Relaxed surfaces of AuNa23Si12O36 (P1)

Miller indices refer to the conventional cell with roughly a = 10.5 Å, b = 10.5 Å, c = 11.5 Å, alpha = 62.6°, beta = 89.8°, gamma = 119.6°. A slab's termination, or an adsorbate's site, needn't be the most stable one. Unless it was free, the lattice is the bulk crystal's, which may come from another functional.

A (2-10) slab (2 Au, 46 Na, 72 O and 24 Si atoms), relaxed in r2SCAN with the first 48 atoms held:
144
Lattice="11.3949 0 0 1.7056 15.4233 0 0 0 24.2937" pbc="T T F"
O 1.365 2.909 10.539
O 8.311 0.162 10.598
O 5.069 1.135 10.576
O 9.225 3.815 10.563
O 5.277 5.381 10.581
O 1.864 6.312 10.605
O 9.335 7.961 10.564
O 5.936 8.815 10.605
O 2.031 10.534 10.587
O 10.011 11.426 10.586
O 6.154 13.099 10.601
O 2.74 13.972 10.573
Na 11.147 9.462 10.948
Na 4.853 14.985 10.927
Na 7.164 2.074 10.978
Na 3.063 4.351 10.951
Na 11.415 4.728 10.988
Na 7.076 6.876 10.95
Na 3.989 7.264 10.989
Na 8.06 9.836 10.963
Na 3.838 12.033 10.965
Na 12.142 12.412 10.959
Na 7.922 14.582 10.953
Au 10.044 2.271 11.623
Na 4.594 1.75 12.718
Na 1.558 2.166 12.671
Na 1.355 6.916 12.75
Na 9.652 7.299 12.735
Na 2.367 9.837 12.742
Na 9.515 12.032 12.741
Na 2.238 14.623 12.679
Na 10.509 14.984 12.71
Na 8.632 4.418 12.823
Na 5.575 4.743 12.776
Na 5.469 9.452 12.82
Na 6.459 12.422 12.758
O 2.784 0.265 13.091
O 6.856 2.871 13.121
O 3.479 3.688 13.117
O 10.92 5.423 13.14
O 7.493 6.341 13.117
O 3.649 7.993 13.124
O 11.652 8.88 13.102
O 7.702 10.546 13.091
O 4.32 11.432 13.095
O 11.851 13.142 13.113
O 8.404 14.007 13.137
O 10.791 1.145 13.173
Na 11.176 9.404 7.531
Na 4.775 14.968 7.549
Na 7.204 2.105 7.553
Na 2.975 4.263 7.576
Na 11.291 4.689 7.561
Na 7.08 6.874 7.55
Na 3.984 7.259 7.589
Na 8.053 9.823 7.566
Na 3.827 12.011 7.601
Na 12.121 12.424 7.601
Na 7.904 14.554 7.556
Na 10.308 1.704 7.677
O 5.146 1.098 7.846
O 1.144 2.844 7.841
O 9.196 3.671 7.831
O 9.338 7.971 7.835
O 8.483 0.288 7.873
O 5.293 5.422 7.858
O 1.902 6.24 7.88
O 5.964 8.812 7.882
O 2.019 10.565 7.863
O 10.051 11.316 7.864
O 6.066 13.125 7.881
O 2.686 13.956 7.863
O 2.855 1.186 9.144
O 9.275 13.571 9.123
O 0.308 0.771 9.242
Si 4.464 1.651 9.182
Si 1.403 2.034 9.201
O 4.37 3.326 9.181
O 6.944 3.748 9.23
Si 8.537 4.243 9.155
Si 5.482 4.582 9.204
O 8.426 5.898 9.192
O 11.009 6.331 9.21
Si 1.232 6.81 9.215
Si 9.554 7.159 9.194
O 1.104 8.477 9.202
O 3.683 8.898 9.223
Si 5.305 9.36 9.234
Si 2.231 9.733 9.211
O 5.19 11.032 9.247
O 7.763 11.45 9.192
Si 9.385 11.913 9.19
Si 6.314 12.29 9.224
Si 2.071 14.535 9.226
Si 10.362 14.862 9.217
O 11.842 14.078 9.267
O 2.695 5.885 14.414
Si 3.832 7.107 14.445
O 9.368 8.91 14.404
Si 3.668 12.017 14.426
O 3.542 13.668 14.431
O 5.928 0.795 14.478
O 8.504 1.226 14.51
Si 7.039 2.061 14.491
O 1.192 3.766 14.472
Si 2.816 4.217 14.475
Si 11.149 4.628 14.514
O 5.289 6.339 14.492
Si 6.904 6.857 14.515
O 6.81 8.51 14.537
Si 10.964 9.386 14.456
Si 7.915 9.768 14.487
O 10.902 11.067 14.462
O 2.077 11.512 14.489
Si 12.013 12.322 14.464
O 6.139 14.073 14.514
Si 7.761 14.545 14.501
Si 4.689 14.909 14.472
Si 10.101 1.702 14.557
O 10.028 3.358 14.594
O 2.735 0.311 15.821
O 10.784 1.067 15.848
O 6.826 2.878 15.849
O 3.458 3.694 15.842
O 7.569 6.234 15.829
O 7.892 10.665 15.795
O 10.959 5.472 15.858
O 3.545 7.745 15.917
O 11.557 8.871 15.855
O 4.378 11.656 15.855
O 11.825 13.061 15.885
O 8.435 14.026 15.857
Au 4.104 9.656 15.987
Na 4.578 1.744 16.127
Na 1.477 2.161 16.133
Na 1.338 6.947 16.125
Na 9.602 7.32 16.125
Na 9.547 12.076 16.095
Na 2.262 14.587 16.131
Na 10.516 14.98 16.134
Na 8.649 4.32 16.188
Na 5.553 4.747 16.16
Na 6.516 12.351 16.164
Na 1.472 10.539 16.547

A (2-10) slab (2 Au, 46 Na, 72 O and 24 Si atoms), relaxed in r2SCAN with the first 53 atoms held:
144
Lattice="11.3949 0 0 1.7056 15.4233 0 0 0 24.7081" pbc="T T F"
Si 10.087 1.712 10.334
O 10.004 3.366 10.342
O 5.269 6.383 10.326
O 6.811 8.529 10.312
O 2.076 11.478 10.287
O 2.766 0.282 11.612
O 6.857 2.855 11.635
O 3.442 3.747 11.634
O 10.98 5.421 11.649
O 7.566 6.294 11.621
O 3.447 7.907 11.646
O 11.6 8.88 11.624
O 7.896 10.654 11.587
O 4.361 11.56 11.611
O 11.808 13.126 11.629
O 10.762 1.137 11.652
O 8.395 14.058 11.652
Na 4.578 1.784 11.996
Na 1.491 2.158 12.011
Na 8.664 4.355 12.013
Na 5.573 4.734 12.007
Na 1.353 6.904 12.001
Na 9.679 7.307 11.975
Na 2.301 9.819 12.026
Na 9.595 12.097 11.999
Na 6.552 12.473 12.035
Na 2.213 14.621 11.998
Na 10.52 15.01 12.037
Au 5.181 10.016 12.671
Na 7.064 6.945 13.727
Na 8.09 9.911 13.719
Na 7.193 2.159 13.79
Na 2.946 4.354 13.789
Na 11.285 4.744 13.806
Na 3.94 7.306 13.758
Na 11.126 9.496 13.766
Na 12.107 12.488 13.824
Na 7.887 14.661 13.798
Na 4.789 15.044 13.783
Na 10.295 1.774 13.868
Na 3.769 12.163 13.871
O 5.083 1.201 14.15
O 1.133 2.868 14.139
O 9.146 3.754 14.143
O 9.315 8.01 14.139
O 8.475 0.315 14.172
O 5.282 5.463 14.161
O 1.835 6.328 14.185
O 5.928 8.89 14.221
O 1.992 10.616 14.169
O 10.01 11.433 14.165
O 6.057 13.168 14.188
O 2.629 14.087 14.165
Au 10.135 1.918 7.18
Na 2.286 14.524 8.525
Na 4.628 1.719 8.566
Na 1.629 2.199 8.578
Na 5.547 4.77 8.644
Na 1.334 6.877 8.602
Na 9.597 7.303 8.593
Na 2.336 9.834 8.617
Na 9.473 11.951 8.628
Na 6.413 12.42 8.619
Na 10.418 14.892 8.635
Na 8.631 4.389 8.659
Na 5.437 9.448 8.727
O 2.755 0.281 8.878
O 6.846 2.897 8.907
O 3.488 3.632 8.916
O 10.877 5.428 8.922
O 7.497 6.311 8.908
O 3.624 8.021 8.919
O 11.664 8.834 8.893
O 7.654 10.573 8.887
O 4.315 11.42 8.874
O 11.849 13.182 8.913
O 8.401 13.944 8.93
O 10.859 1.154 8.976
O 5.941 0.79 10.227
O 8.513 1.216 10.221
O 1.191 3.764 10.225
Si 2.821 4.236 10.244
O 2.701 5.89 10.165
O 9.377 8.934 10.188
Si 10.99 9.392 10.234
O 10.902 11.073 10.212
Si 3.668 11.98 10.211
O 3.552 13.64 10.238
Si 4.68 14.9 10.247
Si 7.04 2.063 10.256
Si 11.149 4.623 10.278
Si 6.888 6.867 10.287
Si 3.796 7.18 10.27
Si 7.92 9.775 10.255
Si 12.016 12.324 10.257
O 6.134 14.077 10.258
Si 7.752 14.539 10.268
O 9.233 13.63 15.442
O 2.828 1.238 15.469
Si 4.436 1.729 15.524
Si 1.376 2.085 15.533
O 4.315 3.398 15.496
O 6.888 3.802 15.5
Si 8.491 4.309 15.504
Si 5.448 4.639 15.525
O 8.362 5.978 15.455
Si 9.505 7.21 15.518
O 1.066 8.536 15.52
Si 2.173 9.801 15.542
O 7.724 11.508 15.509
Si 9.35 11.976 15.522
O 0.27 0.841 15.572
O 10.964 6.386 15.552
Si 1.188 6.856 15.558
O 3.643 8.974 15.551
Si 5.238 9.448 15.612
O 5.159 11.103 15.617
Si 6.288 12.368 15.562
O 11.807 14.136 15.582
Si 2.032 14.612 15.57
Si 10.328 14.917 15.551
O 1.351 3.01 16.822
O 8.245 0.218 16.906
O 5.075 1.182 16.879
O 9.112 3.849 16.889
O 5.23 5.471 16.876
O 1.873 6.35 16.906
O 9.266 8.046 16.86
O 5.933 8.828 16.897
O 1.963 10.629 16.892
O 9.989 11.436 16.884
O 6.091 13.199 16.909
O 2.728 13.982 16.864
Na 3.037 4.403 17.206
Na 11.204 4.549 17.212
Na 7.075 6.861 17.193
Na 3.942 7.308 17.194
Na 11.102 9.474 17.179
Na 8.017 9.894 17.181
Na 3.796 12.066 17.246
Na 12.072 12.499 17.214
Na 7.889 14.657 17.202
Na 4.783 15.072 17.181
Na 7.416 2.213 17.251
